Relaxed structures: F-43m YNiBi(110) on Fd-3m Si(110)

2 cells of YNiBi(110) on 3 of Si(110), with [001] along [1-1-2]; the film is strained by +3.5% and +3.5% in the plane and −2.1% along its normal. The learned potential PET-MAD placed the film on the substrate, for up to three pairs of terminations. DFT then relaxed up to 6 Å on each side of the interface, with the rest of the substrate held and the rest of the film rigid, and the same atoms of each slab alone.

The interface (20 Bi, 6 H, 20 Ni, 72 Si and 20 Y atoms), relaxed in r2SCAN+rVV10:
138
Lattice="3.8403 5.431 0 -7.6806 5.431 0 0 0 60.48" pbc="T T F"
H 0.008 2.223 7.908
H -5.749 4.58 7.908
H -1.909 4.58 7.908
H 1.932 4.58 7.908
H -3.832 7.654 7.908
H 0.008 7.654 7.908
Si 0.008 1.355 9.125
Si -5.753 5.451 9.124
Si -1.913 5.451 9.124
Si 1.927 5.451 9.124
Si -3.832 6.786 9.125
Si 0.008 6.786 9.125
Si -3.835 2.723 11.024
Si 0.006 2.723 11.024
Si -5.754 4.077 11.023
Si -1.914 4.077 11.023
Si 1.927 4.077 11.023
Si -3.835 8.154 11.024
Si 0.004 1.359 12.937
Si -5.758 5.435 12.938
Si -1.918 5.435 12.938
Si 1.922 5.435 12.938
Si -3.836 6.79 12.937
Si 0.004 6.79 12.937
Si -3.84 2.716 14.851
Si 0 2.716 14.851
Si -5.76 4.073 14.851
Si -1.92 4.073 14.851
Si 1.92 4.073 14.851
Si -3.84 8.146 14.851
Si 0 1.358 16.771
Si -5.76 5.431 16.771
Si -1.92 5.431 16.771
Si 1.92 5.431 16.771
Si -3.84 6.789 16.771
Si 0 6.789 16.771
Si -3.84 2.716 18.692
Si 0 2.716 18.692
Si -5.76 4.073 18.692
Si -1.92 4.073 18.692
Si 1.92 4.073 18.692
Si -3.84 8.146 18.692
Si 0 1.358 20.612
Si -5.76 5.431 20.612
Si -1.92 5.431 20.612
Si 1.92 5.431 20.612
Si -3.84 6.789 20.612
Si 0 6.789 20.612
Si -3.84 2.716 22.532
Si 0 2.716 22.532
Si -5.76 4.073 22.532
Si -1.92 4.073 22.532
Si 1.92 4.073 22.532
Si -3.84 8.146 22.532
Si 0 1.358 24.452
Si -5.76 5.431 24.452
Si -1.92 5.431 24.452
Si 1.92 5.431 24.452
Si -3.84 6.789 24.452
Si 0 6.789 24.452
Si -3.828 2.716 26.385
Si -0.019 2.694 26.377
Si -1.919 4.087 26.383
Si 1.892 4.055 26.367
Si -3.855 8.167 26.359
Si -1.914 9.495 26.368
Si -0.043 1.262 28.267
Si -5.743 5.431 28.289
Si 1.86 5.412 28.28
Si -1.918 5.478 28.283
Si -3.825 6.798 28.259
Si 0.002 6.84 28.339
Si -0.172 2.822 29.971
Si 1.859 3.95 30.127
Si -5.621 4.015 30.154
Si -3.916 8.154 30.156
Si -1.953 4.306 30.299
Si 0.123 8.054 30.382
Ni -5.264 8.045 32.094
Y 0.913 5.661 32.183
Ni -1.744 5.111 32.437
Bi -4.645 5.387 32.418
Y -2.344 7.763 32.432
Bi -0.466 2.523 32.641
Bi -4.545 9.274 34.49
Y -2.715 3.773 34.606
Ni 2.126 6.504 34.63
Ni -1.661 9.294 34.64
Y -6.461 6.51 34.743
Bi -0.725 6.473 34.741
Y -2.684 7.903 36.846
Bi -0.746 2.456 36.861
Ni -1.689 5.148 36.875
Y 1.23 5.111 36.851
Bi -4.53 5.17 36.884
Ni -5.503 7.901 36.87
Y -2.658 3.783 39.082
Y -6.498 6.499 39.082
Bi -0.718 6.52 39.082
Ni 2.159 6.524 39.084
Bi -4.558 9.236 39.082
Ni -1.682 9.239 39.084
Bi -0.718 2.447 41.306
Y 1.183 5.141 41.306
Bi -4.558 5.163 41.306
Ni -1.682 5.166 41.308
Ni -5.522 7.882 41.308
Y -2.658 7.857 41.306
Y -2.658 3.783 43.53
Y -6.498 6.499 43.53
Bi -0.718 6.52 43.53
Ni 2.159 6.524 43.532
Bi -4.558 9.236 43.53
Ni -1.682 9.239 43.532
Bi -0.718 2.447 45.754
Y 1.183 5.141 45.754
Bi -4.558 5.163 45.754
Ni -1.682 5.166 45.756
Ni -5.522 7.882 45.756
Y -2.658 7.857 45.754
Y -2.658 3.783 47.978
Y -6.498 6.499 47.978
Bi -0.718 6.52 47.977
Ni 2.159 6.524 47.979
Bi -4.558 9.236 47.977
Ni -1.682 9.239 47.979
Bi -0.715 2.457 50.217
Y 1.178 5.131 50.232
Bi -4.555 5.173 50.217
Y -2.662 7.846 50.232
Ni -1.682 5.16 50.25
Ni -5.522 7.876 50.25
Ni 2.113 6.449 52.234
Ni -1.727 9.165 52.234
Y -2.685 3.745 52.371
Y -6.525 6.461 52.371
Bi -0.695 6.55 52.56
Bi -4.535 9.265 52.56

The strained slab of F-43m YNiBi(110) alone (20 Bi, 20 Ni and 20 Y atoms), relaxed in r2SCAN+rVV10:
60
Lattice="3.8403 5.431 0 -7.6806 5.431 0 0 0 33.6" pbc="T T F"
Bi -0.734 2.442 6.675
Bi -4.574 5.158 6.675
Y 1.142 5.096 6.899
Y -2.698 7.811 6.9
Ni -1.712 5.131 7.037
Ni -5.552 7.846 7.037
Y -2.675 3.771 8.996
Y -6.515 6.487 8.996
Bi -0.719 6.535 9.037
Ni 2.106 6.459 9.011
Ni -1.734 9.175 9.012
Bi -4.56 9.251 9.038
Bi -0.74 2.436 11.235
Y 1.162 5.122 11.25
Bi -4.58 5.151 11.235
Y -2.679 7.837 11.25
Ni -1.69 5.162 11.258
Ni -5.531 7.878 11.258
Y -2.672 3.778 13.461
Y -6.513 6.493 13.461
Bi -0.732 6.515 13.46
Ni 2.144 6.518 13.462
Bi -4.572 9.23 13.46
Ni -1.696 9.234 13.462
Bi -0.732 2.442 15.684
Y 1.168 5.136 15.684
Bi -4.572 5.157 15.684
Ni -1.696 5.161 15.686
Ni -5.536 7.876 15.686
Y -2.672 7.851 15.684
Y -2.672 3.778 17.908
Y -6.513 6.493 17.908
Bi -0.732 6.515 17.908
Ni 2.144 6.518 17.91
Bi -4.572 9.23 17.908
Ni -1.696 9.234 17.91
Bi -0.732 2.442 20.132
Y 1.168 5.136 20.132
Bi -4.572 5.157 20.132
Ni -1.696 5.161 20.134
Ni -5.536 7.876 20.134
Y -2.672 7.851 20.132
Y -2.672 3.778 22.356
Y -6.513 6.493 22.356
Bi -0.732 6.515 22.356
Ni 2.144 6.518 22.358
Bi -4.572 9.23 22.356
Ni -1.696 9.234 22.358
Bi -0.729 2.452 24.595
Y 1.164 5.125 24.61
Bi -4.57 5.167 24.595
Ni -1.696 5.155 24.628
Y -2.677 7.841 24.61
Ni -5.537 7.87 24.628
Ni 2.099 6.444 26.612
Ni -1.741 9.159 26.612
Y -2.699 3.74 26.749
Y -6.54 6.455 26.749
Bi -0.709 6.544 26.938
Bi -4.55 9.26 26.938
